Relaxed structures: In0.125Ga0.875N/GaN on GaN(0001)

Each layer is strained to the substrate's lattice, and an alloy is one quasirandom cell.

A superlattice of the two layers (Ga45In3N48), relaxed in r2SCAN:
96
Lattice="6.364 0 0 -3.182 5.5114 0 0 0 31.412" pbc="T T T"
N 0 1.733 0.634
N -1.683 4.651 0.636
N 1.683 4.651 0.636
N 3.182 1.84 0.699
Ga 1.581 0.919 1.341
Ga 4.783 0.919 1.341
Ga 3.182 3.687 1.337
In 0 3.677 1.378
N 1.585 0.921 3.315
N 4.779 0.921 3.315
N 3.182 3.682 3.302
N 0 3.676 3.491
Ga 0 1.822 4.024
Ga 3.182 1.844 3.952
Ga -1.612 4.604 4.005
Ga 1.612 4.604 4.005
N 3.182 1.85 5.907
N -1.608 4.598 5.949
N 1.608 4.598 5.949
N 0 1.833 5.982
Ga 1.613 0.92 6.582
Ga 4.751 0.92 6.582
Ga 0 3.697 6.575
Ga 3.182 3.669 6.608
N 1.694 0.876 8.511
N 4.67 0.877 8.511
N 0 3.785 8.525
N 3.182 3.665 8.571
Ga 3.182 1.831 9.246
Ga -1.596 4.608 9.204
Ga 1.596 4.608 9.204
In 0 1.828 9.252
N 3.182 1.833 11.236
N -1.683 4.651 11.156
N 1.684 4.651 11.156
N 0 1.737 11.354
Ga 1.6 0.902 11.93
Ga 4.765 0.902 11.93
Ga 3.182 3.684 11.875
In 0 3.714 11.965
N 1.6 0.898 13.897
N 4.765 0.898 13.897
N 3.182 3.668 13.863
N 0 3.668 14.072
Ga 3.182 1.831 14.541
Ga 0 1.803 14.569
Ga -1.612 4.588 14.591
Ga 1.612 4.588 14.591
N 0 1.816 16.522
N 3.182 1.831 16.502
N -1.603 4.588 16.535
N 1.603 4.588 16.535
Ga 0 3.663 17.147
Ga 1.593 0.913 17.166
Ga 4.771 0.913 17.166
Ga 3.182 3.66 17.176
N 1.593 0.915 19.115
N 4.771 0.915 19.115
N 0 3.668 19.103
N 3.182 3.665 19.122
Ga 0 1.834 19.752
Ga 3.182 1.831 19.763
Ga -1.588 4.587 19.752
Ga 1.589 4.587 19.752
N 0 1.835 21.703
N 3.182 1.834 21.71
N -1.59 4.591 21.703
N 1.59 4.591 21.703
Ga 1.589 0.916 22.347
Ga 4.774 0.916 22.347
Ga 0 3.672 22.346
Ga 3.182 3.674 22.345
N 1.589 0.918 24.297
N 4.775 0.918 24.297
N 0 3.675 24.296
N 3.182 3.677 24.296
Ga 0 1.839 24.941
Ga 3.182 1.838 24.931
Ga -1.59 4.593 24.94
Ga 1.59 4.593 24.94
N 0 1.841 26.892
N 3.182 1.84 26.878
N -1.59 4.594 26.892
N 1.589 4.594 26.892
Ga 1.595 0.923 27.525
Ga 4.768 0.923 27.525
Ga 0 3.677 27.543
Ga 3.182 3.672 27.527
N 1.598 0.927 29.472
N 4.765 0.927 29.472
N 0 3.677 29.504
N 3.182 3.669 29.473
Ga 0 1.823 30.112
Ga 3.182 1.841 30.142
Ga -1.606 4.606 30.115
Ga 1.606 4.606 30.115
